Relaxed structures from a DFT study of HI adsorbed on Al-terminated RuAl(100)

They can include metastable forms and reference structures, such as a clean host or a free molecule. Learned potentials proposed many of the starting structures, and made any amorphous part.

A slab (Al48HIRu36), relaxed in rev-vdW-DF2 with the first 48 atoms held:
86
Lattice="10.7907 0 0 -4.1503 9.9606 0 0 0 27.5" pbc="T T F"
Al 0 0 6
Al 4.15 0.83 6
Al 8.3 1.66 6
Al 1.66 2.49 6
Al 5.81 3.32 6
Al -0.83 4.15 6
Al 3.32 4.98 6
Al 7.471 5.81 6
Al 0.83 6.64 6
Al 4.98 7.471 6
Al -1.66 8.3 6
Al 2.49 9.131 6
Ru 2.075 0.415 7.496
Ru 6.225 1.245 7.496
Ru -0.415 2.075 7.496
Ru 3.735 2.905 7.496
Ru 7.886 3.735 7.496
Ru 1.245 4.565 7.496
Ru 5.395 5.395 7.496
Ru -1.245 6.225 7.496
Ru 2.905 7.056 7.496
Ru 7.055 7.886 7.496
Ru 0.415 8.716 7.496
Ru 4.565 9.546 7.496
Al 0 0 8.993
Al 4.15 0.83 8.993
Al 8.3 1.66 8.993
Al 1.66 2.49 8.993
Al 5.81 3.32 8.993
Al -0.83 4.15 8.993
Al 3.32 4.98 8.993
Al 7.471 5.81 8.993
Al 0.83 6.64 8.993
Al 4.98 7.471 8.993
Al -1.66 8.3 8.993
Al 2.49 9.131 8.993
Ru 2.075 0.415 10.489
Ru 6.225 1.245 10.489
Ru -0.415 2.075 10.489
Ru 3.735 2.905 10.489
Ru 7.886 3.735 10.489
Ru 1.245 4.565 10.489
Ru 5.395 5.395 10.489
Ru -1.245 6.225 10.489
Ru 2.905 7.056 10.489
Ru 7.055 7.886 10.489
Ru 0.415 8.716 10.489
Ru 4.565 9.546 10.489
Al -0.001 0.001 11.968
Al 4.151 0.829 11.968
Al 8.301 1.659 11.968
Al 1.659 2.49 11.968
Al 5.81 3.322 11.969
Al -0.829 4.15 11.968
Al 3.322 4.981 11.968
Al 7.468 5.81 11.969
Al 0.829 6.64 11.968
Al 4.981 7.468 11.968
Al -1.659 8.3 11.968
Al 2.49 9.132 11.968
Ru 2.075 0.415 13.529
Ru 6.226 1.243 13.533
Ru -0.414 2.074 13.534
Ru 3.735 2.905 13.528
Ru 7.886 3.735 13.526
Ru 1.243 4.565 13.533
Ru -1.243 6.226 13.533
Ru 2.905 7.056 13.525
Ru 7.056 7.886 13.528
Ru 0.414 8.716 13.534
Ru 4.565 9.547 13.533
Ru 5.395 5.395 13.552
Al 4.148 0.833 14.794
Al 8.3 1.665 14.794
Al 1.664 2.49 14.794
Al 5.812 3.311 14.792
Al -0.835 4.149 14.794
Al 3.31 4.979 14.792
Al 7.48 5.812 14.792
Al 0.835 6.642 14.794
Al 4.978 7.48 14.792
Al -1.664 8.301 14.794
Al 2.49 9.126 14.794
Al -4.148 9.957 14.794
I 5.378 5.409 17.746
H 5.368 5.419 19.425

A slab (Al48HIRu36), relaxed in rev-vdW-DF2 with the first 48 atoms held:
86
Lattice="10.7907 0 0 -4.1503 9.9606 0 0 0 27.5" pbc="T T F"
Al 0 0 6
Al 4.15 0.83 6
Al 8.3 1.66 6
Al 1.66 2.49 6
Al 5.81 3.32 6
Al -0.83 4.15 6
Al 3.32 4.98 6
Al 7.471 5.81 6
Al 0.83 6.64 6
Al 4.98 7.471 6
Al -1.66 8.3 6
Al 2.49 9.131 6
Ru 2.075 0.415 7.496
Ru 6.225 1.245 7.496
Ru -0.415 2.075 7.496
Ru 3.735 2.905 7.496
Ru 7.886 3.735 7.496
Ru 1.245 4.565 7.496
Ru 5.395 5.395 7.496
Ru -1.245 6.225 7.496
Ru 2.905 7.056 7.496
Ru 7.055 7.886 7.496
Ru 0.415 8.716 7.496
Ru 4.565 9.546 7.496
Al 0 0 8.993
Al 4.15 0.83 8.993
Al 8.3 1.66 8.993
Al 1.66 2.49 8.993
Al 5.81 3.32 8.993
Al -0.83 4.15 8.993
Al 3.32 4.98 8.993
Al 7.471 5.81 8.993
Al 0.83 6.64 8.993
Al 4.98 7.471 8.993
Al -1.66 8.3 8.993
Al 2.49 9.131 8.993
Ru 2.075 0.415 10.489
Ru 6.225 1.245 10.489
Ru -0.415 2.075 10.489
Ru 3.735 2.905 10.489
Ru 7.886 3.735 10.489
Ru 1.245 4.565 10.489
Ru 5.395 5.395 10.489
Ru -1.245 6.225 10.489
Ru 2.905 7.056 10.489
Ru 7.055 7.886 10.489
Ru 0.415 8.716 10.489
Ru 4.565 9.546 10.489
Al 4.151 0.83 11.968
Al 8.3 1.661 11.968
Al 1.659 2.491 11.968
Al 5.811 3.32 11.968
Al -0.83 4.149 11.968
Al 3.319 4.981 11.968
Al 7.47 5.812 11.969
Al 0.831 6.641 11.968
Al 4.983 7.471 11.969
Al -1.662 8.3 11.969
Al 2.489 9.13 11.968
Al -4.149 9.958 11.969
Ru 2.075 0.415 13.528
Ru 6.224 1.246 13.534
Ru -0.415 2.077 13.533
Ru 3.735 2.905 13.529
Ru 7.886 3.733 13.533
Ru 1.246 4.565 13.534
Ru 5.395 5.395 13.528
Ru -1.245 6.225 13.526
Ru 2.903 7.055 13.533
Ru 0.417 8.716 13.533
Ru 4.565 9.546 13.525
Ru 7.055 7.885 13.553
Al -0.002 0.009 14.792
Al 4.147 0.831 14.794
Al 8.301 1.655 14.794
Al 1.662 2.487 14.794
Al 5.808 3.324 14.794
Al -0.83 4.155 14.794
Al 3.324 4.98 14.794
Al 7.473 5.8 14.792
Al 0.825 6.639 14.794
Al 4.97 7.469 14.792
Al -1.65 8.303 14.792
Al 2.495 9.132 14.794
I 7.056 7.881 17.746
H 7.058 7.875 19.426

A slab (Al48HIRu36), relaxed in rev-vdW-DF2 with the first 48 atoms held:
86
Lattice="10.7907 0 0 -4.1503 9.9606 0 0 0 27.5" pbc="T T F"
Al 0 0 6
Al 4.15 0.83 6
Al 8.3 1.66 6
Al 1.66 2.49 6
Al 5.81 3.32 6
Al -0.83 4.15 6
Al 3.32 4.98 6
Al 7.471 5.81 6
Al 0.83 6.64 6
Al 4.98 7.471 6
Al -1.66 8.3 6
Al 2.49 9.131 6
Ru 2.075 0.415 7.496
Ru 6.225 1.245 7.496
Ru -0.415 2.075 7.496
Ru 3.735 2.905 7.496
Ru 7.886 3.735 7.496
Ru 1.245 4.565 7.496
Ru 5.395 5.395 7.496
Ru -1.245 6.225 7.496
Ru 2.905 7.056 7.496
Ru 7.055 7.886 7.496
Ru 0.415 8.716 7.496
Ru 4.565 9.546 7.496
Al 0 0 8.993
Al 4.15 0.83 8.993
Al 8.3 1.66 8.993
Al 1.66 2.49 8.993
Al 5.81 3.32 8.993
Al -0.83 4.15 8.993
Al 3.32 4.98 8.993
Al 7.471 5.81 8.993
Al 0.83 6.64 8.993
Al 4.98 7.471 8.993
Al -1.66 8.3 8.993
Al 2.49 9.131 8.993
Ru 2.075 0.415 10.489
Ru 6.225 1.245 10.489
Ru -0.415 2.075 10.489
Ru 3.735 2.905 10.489
Ru 7.886 3.735 10.489
Ru 1.245 4.565 10.489
Ru 5.395 5.395 10.489
Ru -1.245 6.225 10.489
Ru 2.905 7.056 10.489
Ru 7.055 7.886 10.489
Ru 0.415 8.716 10.489
Ru 4.565 9.546 10.489
Al 0.001 0 11.968
Al 4.15 0.831 11.968
Al 8.3 1.661 11.968
Al 1.661 2.489 11.968
Al 5.811 3.319 11.968
Al -0.831 4.151 11.968
Al 3.319 4.982 11.969
Al 7.472 5.81 11.968
Al 0.832 6.641 11.969
Al 4.978 7.47 11.968
Al -1.661 8.3 11.968
Al 2.491 9.128 11.969
Ru 2.074 0.416 13.534
Ru 6.225 1.247 13.533
Ru -0.415 2.075 13.529
Ru 3.735 2.903 13.533
Ru 7.887 3.734 13.534
Ru 1.245 4.565 13.528
Ru 5.396 5.395 13.526
Ru -1.247 6.225 13.533
Ru 7.057 7.886 13.534
Ru 0.415 8.716 13.525
Ru 4.565 9.546 13.528
Ru 2.905 7.056 13.552
Al 10.787 0.001 14.794
Al 4.15 0.825 14.794
Al 8.303 1.657 14.794
Al 1.658 2.493 14.794
Al 5.81 3.325 14.794
Al -0.826 4.15 14.794
Al 3.322 4.971 14.792
Al 7.466 5.809 14.794
Al 0.821 6.639 14.792
Al 4.99 7.472 14.792
Al -1.655 8.302 14.794
Al 2.488 9.14 14.792
I 2.918 7.051 17.746
H 2.927 7.048 19.425

A slab (Al48HIRu36), relaxed in rev-vdW-DF2 with the first 48 atoms held:
86
Lattice="10.7907 0 0 -4.1503 9.9606 0 0 0 27.5" pbc="T T F"
Al 0 0 6
Al 4.15 0.83 6
Al 8.3 1.66 6
Al 1.66 2.49 6
Al 5.81 3.32 6
Al -0.83 4.15 6
Al 3.32 4.98 6
Al 7.471 5.81 6
Al 0.83 6.64 6
Al 4.98 7.471 6
Al -1.66 8.3 6
Al 2.49 9.131 6
Ru 2.075 0.415 7.496
Ru 6.225 1.245 7.496
Ru -0.415 2.075 7.496
Ru 3.735 2.905 7.496
Ru 7.886 3.735 7.496
Ru 1.245 4.565 7.496
Ru 5.395 5.395 7.496
Ru -1.245 6.225 7.496
Ru 2.905 7.056 7.496
Ru 7.055 7.886 7.496
Ru 0.415 8.716 7.496
Ru 4.565 9.546 7.496
Al 0 0 8.993
Al 4.15 0.83 8.993
Al 8.3 1.66 8.993
Al 1.66 2.49 8.993
Al 5.81 3.32 8.993
Al -0.83 4.15 8.993
Al 3.32 4.98 8.993
Al 7.471 5.81 8.993
Al 0.83 6.64 8.993
Al 4.98 7.471 8.993
Al -1.66 8.3 8.993
Al 2.49 9.131 8.993
Ru 2.075 0.415 10.489
Ru 6.225 1.245 10.489
Ru -0.415 2.075 10.489
Ru 3.735 2.905 10.489
Ru 7.886 3.735 10.489
Ru 1.245 4.565 10.489
Ru 5.395 5.395 10.489
Ru -1.245 6.225 10.489
Ru 2.905 7.056 10.489
Ru 7.055 7.886 10.489
Ru 0.415 8.716 10.489
Ru 4.565 9.546 10.489
Al 4.151 0.83 11.968
Al 8.3 1.661 11.968
Al 1.66 2.491 11.968
Al 5.811 3.32 11.968
Al -0.83 4.149 11.968
Al 3.319 4.981 11.968
Al 7.47 5.813 11.969
Al 0.831 6.641 11.968
Al 4.983 7.471 11.969
Al -1.662 8.3 11.969
Al 2.489 9.13 11.968
Al -4.15 9.958 11.969
Ru 2.075 0.415 13.528
Ru 6.224 1.246 13.534
Ru -0.415 2.077 13.533
Ru 3.735 2.905 13.529
Ru 7.886 3.733 13.533
Ru 1.246 4.564 13.534
Ru 5.395 5.395 13.528
Ru -1.245 6.225 13.525
Ru 2.903 7.055 13.533
Ru 0.417 8.716 13.534
Ru 4.565 9.546 13.526
Ru 7.056 7.886 13.553
Al -0.002 0.01 14.792
Al 4.146 0.831 14.794
Al 8.3 1.655 14.794
Al 1.662 2.487 14.794
Al 5.808 3.323 14.794
Al -0.83 4.155 14.793
Al 3.324 4.98 14.794
Al 7.473 5.801 14.792
Al 0.826 6.639 14.793
Al 4.97 7.469 14.792
Al -1.65 8.302 14.792
Al 2.495 9.132 14.794
I 7.101 7.899 17.742
H 7.132 7.914 19.422
